Relaxed structures: I4/mcm Nb5Si3(110) on Fm-3m GeTe(110)

3 cells of Nb5Si3(110) on 4 of GeTe(110), with [1-11] along [1-1-2]; the film is strained by −3.2% and −3.9% in the plane and +2.4% along its normal. The learned potential PET-MAD placed the film on the substrate, for up to three pairs of terminations. DFT then relaxed up to 6 Å on each side of the interface, with the rest of the substrate held and the rest of the film rigid, and the same atoms of each slab alone.

The interface (44 Ge, 60 Nb, 36 Si and 44 Te atoms), relaxed in r2SCAN+rVV10:
184
Lattice="4.2036 5.9447 0 -12.6107 5.9447 0 0 0 50.4" pbc="T T F"
Te -4.201 2.885 7.088
Te 0.002 2.885 7.088
Te -8.405 8.83 7.088
Te -4.201 8.83 7.088
Ge 0.003 0.172 7.381
Ge -8.404 6.117 7.381
Ge -4.2 6.117 7.381
Ge 0.003 6.117 7.381
Ge -6.302 3.04 8.975
Ge -2.098 3.04 8.975
Ge 2.106 3.04 8.975
Ge -6.302 8.985 8.975
Te -10.506 5.878 9.217
Te -6.303 5.878 9.217
Te -2.099 5.878 9.217
Te 2.104 5.878 9.217
Te -4.204 2.919 11.418
Te 0 2.919 11.418
Te -8.407 8.864 11.418
Te -4.204 8.864 11.418
Ge 0.002 0.193 11.501
Ge -8.405 6.138 11.501
Ge -4.202 6.138 11.501
Ge 0.002 6.138 11.501
Ge -6.305 2.972 13.454
Ge -2.102 2.972 13.454
Ge 2.102 2.972 13.454
Te -10.509 5.945 13.454
Te -6.305 5.945 13.454
Te -2.102 5.945 13.454
Te 2.102 5.945 13.454
Ge -6.305 8.917 13.454
Ge 0 0 15.555
Te -4.204 2.972 15.555
Te 0 2.972 15.555
Ge -8.407 5.945 15.555
Ge -4.204 5.945 15.555
Ge 0 5.945 15.555
Te -8.407 8.917 15.555
Te -4.204 8.917 15.555
Ge -6.305 2.972 17.657
Ge -2.102 2.972 17.657
Ge 2.102 2.972 17.657
Te -10.509 5.945 17.657
Te -6.305 5.945 17.657
Te -2.102 5.945 17.657
Te 2.102 5.945 17.657
Ge -6.305 8.917 17.657
Ge 0 0 19.759
Te -4.204 2.972 19.759
Te 0 2.972 19.759
Ge -8.407 5.945 19.759
Ge -4.204 5.945 19.759
Ge 0 5.945 19.759
Te -8.407 8.917 19.759
Te -4.204 8.917 19.759
Ge -6.305 2.972 21.861
Ge -2.102 2.972 21.861
Ge 2.102 2.972 21.861
Te -10.509 5.945 21.861
Te -6.305 5.945 21.861
Te -2.102 5.945 21.861
Te 2.102 5.945 21.861
Ge -6.305 8.917 21.861
Te 0.003 2.943 23.923
Te -4.219 2.966 24.008
Ge -4.016 6.028 24.043
Te -4.328 8.891 24.002
Ge -0.156 0.074 24.063
Ge 0.052 6.034 24.104
Ge -8.422 5.952 24.232
Te -8.408 8.879 24.153
Ge -2.011 3.215 25.878
Ge 2.054 3.228 25.922
Te -1.993 5.952 25.958
Te 2.077 5.987 26.048
Ge -6.286 9.066 25.991
Ge -6.141 3.104 26.073
Te -10.551 5.904 26.131
Te -6.366 5.859 26.283
Te -4.161 3.553 27.911
Te -9.24 9.018 28.655
Te -0.569 3.615 28.789
Te -3.526 7.613 28.799
Ge -10.122 5.527 28.881
Ge -6.801 5.42 28.999
Ge 0.363 7.166 29.004
Ge -8.508 11.682 29.154
Nb 1.292 2.008 30.337
Nb -5.674 3.072 30.275
Nb 1.381 5.077 30.32
Nb -1.559 5.998 30.364
Nb -8.432 7.005 30.416
Nb -4.387 9.899 30.383
Si -3.614 4.511 31.185
Si -6.401 8.476 31.227
Si -0.855 0.668 31.261
Nb -8.934 9.686 31.543
Nb -3.323 1.782 31.607
Nb -1.083 3.333 31.569
Nb -10.893 5.306 31.554
Nb -6.118 5.706 31.576
Nb -3.872 7.262 31.586
Si -7.105 3.526 32.485
Si 1.303 3.532 32.458
Si -8.506 5.495 32.507
Si -0.085 5.515 32.459
Si -9.904 7.487 32.483
Si -1.498 7.489 32.48
Nb 0.364 1.356 33.542
Nb -4.743 3.719 33.525
Nb -2.449 5.309 33.529
Nb 2.275 5.684 33.532
Nb -7.553 7.689 33.539
Nb -5.261 9.269 33.55
Si -2.176 2.535 33.81
Si -5.01 6.501 33.799
Si -7.796 10.457 33.786
Nb -0.156 3.979 34.626
Nb -7.026 5.063 34.639
Nb -9.974 5.95 34.642
Nb -0.018 7.045 34.625
Nb -2.965 7.925 34.633
Nb -9.834 9.031 34.629
Nb -1.498 1.554 36.155
Si 1.072 1.874 36.155
Si -5.455 3.197 36.155
Nb -2.886 3.519 36.156
Si 1.551 5.178 36.155
Nb -4.3 5.517 36.155
Si -1.731 5.837 36.155
Si -8.258 7.16 36.155
Nb -5.688 7.482 36.156
Nb -7.102 9.48 36.155
Si -4.533 9.801 36.155
Nb -8.49 11.445 36.156
Nb -0.175 3.963 37.651
Nb -7.013 5.075 37.652
Nb -9.984 5.944 37.651
Nb -0.007 7.057 37.652
Nb -2.978 7.926 37.651
Nb -9.815 9.038 37.652
Si -2.192 2.537 38.552
Si -4.994 6.5 38.552
Si -7.797 10.463 38.552
Nb 0.356 1.367 38.711
Nb -4.74 3.708 38.711
Nb -2.446 5.33 38.711
Nb 2.265 5.69 38.711
Nb -7.543 7.672 38.711
Nb -5.248 9.293 38.711
Si -7.096 3.528 39.798
Si 1.31 3.528 39.798
Si -8.498 5.51 39.798
Si -0.091 5.51 39.798
Si -9.899 7.492 39.798
Si -1.492 7.491 39.798
Nb -3.312 1.744 40.771
Nb -1.071 3.33 40.771
Nb -10.879 5.311 40.771
Nb -6.115 5.707 40.771
Nb -3.873 7.293 40.771
Nb -8.917 9.67 40.771
Si -0.791 0.555 40.946
Si -3.593 4.519 40.946
Si -6.395 8.482 40.946
Nb 1.214 1.973 41.962
Nb -5.596 3.101 41.961
Nb 1.41 5.082 41.961
Nb -1.588 5.936 41.962
Nb -8.399 7.064 41.961
Nb -4.391 9.899 41.962
Nb -1.479 1.528 43.266
Nb -2.906 3.547 43.264
Si -0.347 3.846 43.324
Si -6.842 5.193 43.325
Nb -4.281 5.491 43.266
Si -10.155 5.828 43.324
Si 0.164 7.175 43.325
Nb -5.708 7.51 43.264
Si -3.149 7.809 43.324
Si -9.645 9.156 43.325
Nb -7.084 9.454 43.266
Nb -8.51 11.473 43.264

The strained slab of I4/mcm Nb5Si3(110) alone (60 Nb and 36 Si atoms), relaxed in r2SCAN+rVV10:
96
Lattice="4.2036 5.9447 0 -12.6107 5.9447 0 0 0 25.92" pbc="T T F"
Nb 1.334 2.057 6.531
Nb -5.729 3.004 6.531
Nb -8.475 4.038 6.531
Nb 1.277 4.986 6.531
Nb -1.469 6.02 6.531
Nb -8.531 6.967 6.531
Si -0.797 0.548 7.121
Si -3.599 4.512 7.121
Si -6.401 8.475 7.121
Nb -3.356 1.717 7.594
Nb -1.039 3.344 7.594
Nb -10.848 5.325 7.594
Nb -6.158 5.68 7.594
Nb -3.842 7.307 7.594
Nb -8.961 9.643 7.594
Si -7.102 3.521 8.619
Si 1.305 3.521 8.624
Si -8.503 5.503 8.624
Si -0.096 5.503 8.619
Si -9.904 7.484 8.619
Si -1.497 7.484 8.624
Nb 0.328 1.332 9.543
Nb -4.723 3.728 9.543
Nb -2.475 5.295 9.543
Nb 2.283 5.71 9.543
Nb -7.526 7.691 9.543
Nb -5.277 9.259 9.543
Si -2.198 2.53 9.823
Si -5 6.494 9.823
Si -7.803 10.457 9.823
Nb -0.179 3.96 10.712
Nb -7.019 5.064 10.712
Nb -9.987 5.941 10.712
Nb -0.013 7.045 10.712
Nb -2.981 7.923 10.712
Nb -9.822 9.027 10.712
Nb -1.504 1.548 12.202
Si 1.065 1.869 12.202
Si -5.461 3.191 12.201
Nb -2.892 3.513 12.202
Si 1.544 5.173 12.201
Nb -4.306 5.511 12.202
Si -1.737 5.832 12.202
Si -8.264 7.154 12.201
Nb -5.694 7.476 12.202
Nb -7.109 9.474 12.202
Si -4.539 9.795 12.202
Nb -8.497 11.439 12.202
Nb -0.181 3.957 13.698
Nb -7.019 5.069 13.698
Nb -9.99 5.939 13.698
Nb -0.013 7.051 13.698
Nb -2.984 7.92 13.698
Nb -9.822 9.032 13.698
Si -2.198 2.531 14.599
Si -5.001 6.494 14.599
Si -7.803 10.457 14.599
Nb 0.35 1.361 14.758
Nb -4.747 3.703 14.758
Nb -2.452 5.324 14.758
Nb 2.259 5.684 14.758
Nb -7.549 7.666 14.758
Nb -5.255 9.287 14.758
Si -7.103 3.522 15.845
Si 1.304 3.522 15.845
Si -8.504 5.504 15.845
Si -0.097 5.504 15.845
Si -9.905 7.486 15.845
Si -1.498 7.486 15.845
Nb -3.319 1.738 16.818
Nb -1.077 3.324 16.817
Nb -10.885 5.306 16.817
Nb -6.121 5.701 16.818
Nb -3.879 7.287 16.817
Nb -8.923 9.665 16.818
Si -0.797 0.55 16.993
Si -3.599 4.513 16.993
Si -6.402 8.476 16.993
Nb 1.208 1.967 18.009
Nb -5.602 3.095 18.008
Nb 1.404 5.076 18.008
Nb -1.594 5.93 18.009
Nb -8.405 7.058 18.008
Nb -4.397 9.893 18.009
Nb -1.485 1.522 19.313
Nb -2.912 3.541 19.311
Nb -4.288 5.486 19.313
Nb -5.714 7.505 19.311
Nb -7.09 9.449 19.313
Nb -8.517 11.468 19.311
Si -0.353 3.841 19.371
Si -6.848 5.187 19.372
Si -10.161 5.822 19.371
Si 0.158 7.169 19.372
Si -3.155 7.804 19.371
Si -9.651 9.15 19.372

The interface (44 Ge, 60 Nb, 36 Si and 44 Te atoms), relaxed in r2SCAN+rVV10:
184
Lattice="4.2036 5.9447 0 -12.6107 5.9447 0 0 0 50.4" pbc="T T F"
Te -4.201 2.885 7.061
Te 0.002 2.885 7.061
Te -8.405 8.83 7.061
Te -4.201 8.83 7.061
Ge 0.003 0.172 7.354
Ge -8.404 6.117 7.354
Ge -4.2 6.117 7.354
Ge 0.003 6.117 7.354
Ge -6.302 3.04 8.948
Ge -2.098 3.04 8.948
Ge 2.106 3.04 8.948
Ge -6.302 8.985 8.948
Te -10.506 5.878 9.19
Te -6.303 5.878 9.19
Te -2.099 5.878 9.19
Te 2.104 5.878 9.19
Te -4.204 2.919 11.391
Te 0 2.919 11.391
Te -8.407 8.864 11.391
Te -4.204 8.864 11.391
Ge 0.002 0.193 11.474
Ge -8.405 6.138 11.474
Ge -4.202 6.138 11.474
Ge 0.002 6.138 11.474
Ge -6.305 2.972 13.427
Ge -2.102 2.972 13.427
Ge 2.102 2.972 13.427
Te -10.509 5.945 13.427
Te -6.305 5.945 13.427
Te -2.102 5.945 13.427
Te 2.102 5.945 13.427
Ge -6.305 8.917 13.427
Ge 0 0 15.528
Te -4.204 2.972 15.528
Te 0 2.972 15.528
Ge -8.407 5.945 15.528
Ge -4.204 5.945 15.528
Ge 0 5.945 15.528
Te -8.407 8.917 15.528
Te -4.204 8.917 15.528
Ge -6.305 2.972 17.63
Ge -2.102 2.972 17.63
Ge 2.102 2.972 17.63
Te -10.509 5.945 17.63
Te -6.305 5.945 17.63
Te -2.102 5.945 17.63
Te 2.102 5.945 17.63
Ge -6.305 8.917 17.63
Ge 0 0 19.732
Te -4.204 2.972 19.732
Te 0 2.972 19.732
Ge -8.407 5.945 19.732
Ge -4.204 5.945 19.732
Ge 0 5.945 19.732
Te -8.407 8.917 19.732
Te -4.204 8.917 19.732
Ge -6.305 2.972 21.834
Ge -2.102 2.972 21.834
Ge 2.102 2.972 21.834
Te -10.509 5.945 21.834
Te -6.305 5.945 21.834
Te -2.102 5.945 21.834
Te 2.102 5.945 21.834
Ge -6.305 8.917 21.834
Ge -4.281 5.885 23.803
Ge -8.316 11.819 23.806
Te -4.165 2.996 23.922
Te -0.048 2.957 23.935
Te -8.381 8.928 23.898
Te -4.238 8.916 23.913
Ge -0.008 5.878 24.018
Ge -8.423 5.882 24.136
Ge -6.31 8.807 25.812
Ge -2.122 2.876 25.953
Te -2.049 5.941 26.04
Te 2.049 5.965 26.019
Ge 1.987 2.897 26.075
Te -10.544 5.954 26.088
Te -6.285 5.956 26.064
Ge -1.952 8.793 26.091
Ge 0.011 5.887 27.808
Ge -8.405 5.944 27.922
Te -8.512 8.88 28.085
Te -4.086 8.991 28.078
Te -4.309 2.957 28.156
Te 0.116 3.006 28.151
Ge 3.211 5.679 29.157
Ge -3.178 6.244 29.162
Nb 0.753 4.96 30.383
Nb -0.707 6.957 30.354
Nb -10.456 8.935 30.371
Nb -2.123 8.925 30.367
Nb -7.734 4.969 30.469
Si -5.183 5.359 30.52
Si -11.595 6.555 30.521
Nb -9.043 6.95 30.463
Si -2.366 1.351 30.611
Si -1.8 4.626 30.61
Si -4.706 8.628 30.688
Si -7.869 9.233 30.692
Nb -0.571 2.555 31.893
Nb -3.595 3.419 31.891
Nb 3.442 5.387 31.938
Nb -3.406 6.529 31.939
Nb -6.414 7.359 31.956
Nb -6.16 10.501 31.957
Si 1.419 3.97 32.777
Si -8.39 5.959 32.85
Si -1.378 7.943 32.767
Nb -5.853 4.752 33.103
Nb -1.109 5.178 33.108
Nb 1.145 6.739 33.107
Nb -10.924 7.163 33.102
Nb -8.681 8.72 33.174
Nb -3.892 9.14 33.172
Si -0.681 1.014 34.072
Si -2.084 2.986 34.056
Si -3.486 4.958 34.072
Si -4.888 6.947 34.086
Si -6.287 8.931 34.09
Si -7.685 10.914 34.086
Nb -4.442 2.784 35.113
Nb 0.275 3.188 35.114
Nb 2.554 4.778 35.112
Nb -9.54 5.164 35.125
Nb -7.238 6.753 35.124
Nb -2.516 7.14 35.109
Si -6.98 3.981 35.366
Si 0.019 5.959 35.362
Si -9.798 7.936 35.366
Nb -2.166 1.44 36.225
Nb -2 4.532 36.224
Nb -4.968 5.403 36.225
Nb -11.809 6.514 36.224
Nb -4.803 8.496 36.224
Nb -7.771 9.366 36.225
Si -0.442 2.656 37.724
Nb -6.293 2.995 37.724
Si -3.723 3.315 37.724
Nb -7.681 4.96 37.724
Nb 0.713 4.976 37.724
Si 3.283 5.297 37.724
Si -3.244 6.619 37.724
Nb -0.675 6.941 37.724
Nb -9.095 6.958 37.724
Si -6.526 7.278 37.724
Nb -10.483 8.923 37.724
Si -6.047 10.582 37.724
Nb -2.173 1.437 39.189
Nb -1.991 4.537 39.188
Nb -4.976 5.401 39.189
Nb -11.8 6.518 39.188
Nb -4.794 8.5 39.188
Nb -7.778 9.364 39.189
Si -6.986 3.977 40.073
Si 0.02 5.958 40.073
Si -9.789 7.94 40.073
Nb -4.459 2.793 40.321
Nb 0.296 3.183 40.322
Nb 2.547 4.775 40.321
Nb -9.512 5.164 40.322
Nb -7.261 6.756 40.321
Nb -2.506 7.146 40.322
Si -0.68 1.006 41.28
Si -2.082 2.987 41.281
Si -3.482 4.969 41.28
Si -4.884 6.951 41.281
Si -6.285 8.932 41.28
Si -7.686 10.914 41.281
Nb -5.835 4.789 42.295
Nb -1.127 5.147 42.294
Nb 1.171 6.771 42.295
Nb -10.935 7.128 42.294
Nb -8.638 8.753 42.295
Nb -3.929 9.11 42.294
Si 1.42 3.977 42.752
Si -8.388 5.959 42.752
Si -1.382 7.941 42.752
Nb -0.715 2.465 43.375
Nb -3.45 3.504 43.377
Nb 3.556 5.486 43.377
Nb -3.518 6.428 43.375
Nb -6.252 7.467 43.377
Nb -6.32 10.391 43.375

The strained slab of I4/mcm Nb5Si3(110) alone (60 Nb and 36 Si atoms), relaxed in r2SCAN+rVV10:
96
Lattice="4.2036 5.9447 0 -12.6107 5.9447 0 0 0 25.92" pbc="T T F"
Si -2.361 1.311 6.568
Nb -6.273 2.965 6.565
Nb 2.097 3.019 6.569
Si -1.817 4.674 6.568
Nb 0.732 4.946 6.565
Nb -7.711 5 6.569
Si -5.163 5.274 6.568
Si -11.625 6.656 6.568
Nb -9.076 6.928 6.565
Nb -0.705 6.982 6.569
Si -4.619 8.637 6.568
Si -7.965 9.238 6.568
Nb -0.582 2.579 7.872
Nb -3.595 3.407 7.871
Nb 3.411 5.388 7.871
Nb -3.385 6.542 7.872
Nb -6.398 7.37 7.871
Nb -6.187 10.505 7.872
Si 1.414 3.984 8.886
Si -8.394 5.965 8.886
Si -1.388 7.947 8.886
Nb -5.875 4.757 9.119
Nb -1.106 5.192 9.119
Nb 1.131 6.738 9.119
Nb -10.914 7.174 9.119
Nb -8.677 8.72 9.119
Nb -3.908 9.155 9.119
Si -0.688 1.011 10.049
Si -2.089 2.993 10.047
Si -3.49 4.974 10.049
Si -4.891 6.956 10.047
Si -6.293 8.938 10.049
Si -7.694 10.919 10.047
Nb -4.431 2.805 11.108
Nb 0.254 3.181 11.107
Nb 2.575 4.787 11.108
Nb -9.555 5.162 11.107
Nb -7.234 6.768 11.108
Nb -2.549 7.144 11.107
Si -6.993 3.983 11.355
Si 0.013 5.965 11.355
Si -9.795 7.947 11.355
Nb -2.172 1.446 12.214
Nb -2.006 4.539 12.213
Nb -4.974 5.41 12.214
Nb -11.814 6.52 12.213
Nb -4.809 8.502 12.213
Nb -7.776 9.373 12.214
Si -0.448 2.662 13.713
Nb -6.298 3.001 13.713
Si -3.729 3.321 13.713
Nb -7.686 4.966 13.714
Nb 0.708 4.982 13.713
Si 3.277 5.303 13.713
Si -3.25 6.626 13.713
Nb -0.68 6.947 13.714
Nb -9.101 6.964 13.713
Si -6.531 7.285 13.713
Nb -10.489 8.929 13.714
Si -6.052 10.589 13.713
Nb -2.179 1.444 15.178
Nb -1.997 4.543 15.178
Nb -4.981 5.407 15.178
Nb -11.805 6.524 15.178
Nb -4.8 8.506 15.178
Nb -7.784 9.37 15.178
Si -6.992 3.983 16.063
Si 0.014 5.965 16.063
Si -9.794 7.946 16.063
Nb -4.465 2.799 16.311
Nb 0.29 3.189 16.311
Nb 2.541 4.781 16.311
Nb -9.518 5.171 16.311
Nb -7.267 6.762 16.311
Nb -2.512 7.152 16.311
Si -0.686 1.012 17.269
Si -2.087 2.994 17.27
Si -3.488 4.975 17.269
Si -4.89 6.957 17.27
Si -6.29 8.938 17.269
Si -7.692 10.92 17.27
Nb -5.841 4.796 18.285
Nb -1.133 5.153 18.283
Nb 1.165 6.777 18.285
Nb -10.941 7.135 18.283
Nb -8.643 8.759 18.285
Nb -3.935 9.116 18.283
Si 1.415 3.984 18.741
Si -8.394 5.965 18.741
Si -1.388 7.947 18.741
Nb -0.721 2.471 19.364
Nb -3.456 3.511 19.366
Nb 3.55 5.492 19.366
Nb -3.523 6.434 19.364
Nb -6.258 7.474 19.366
Nb -6.326 10.398 19.364
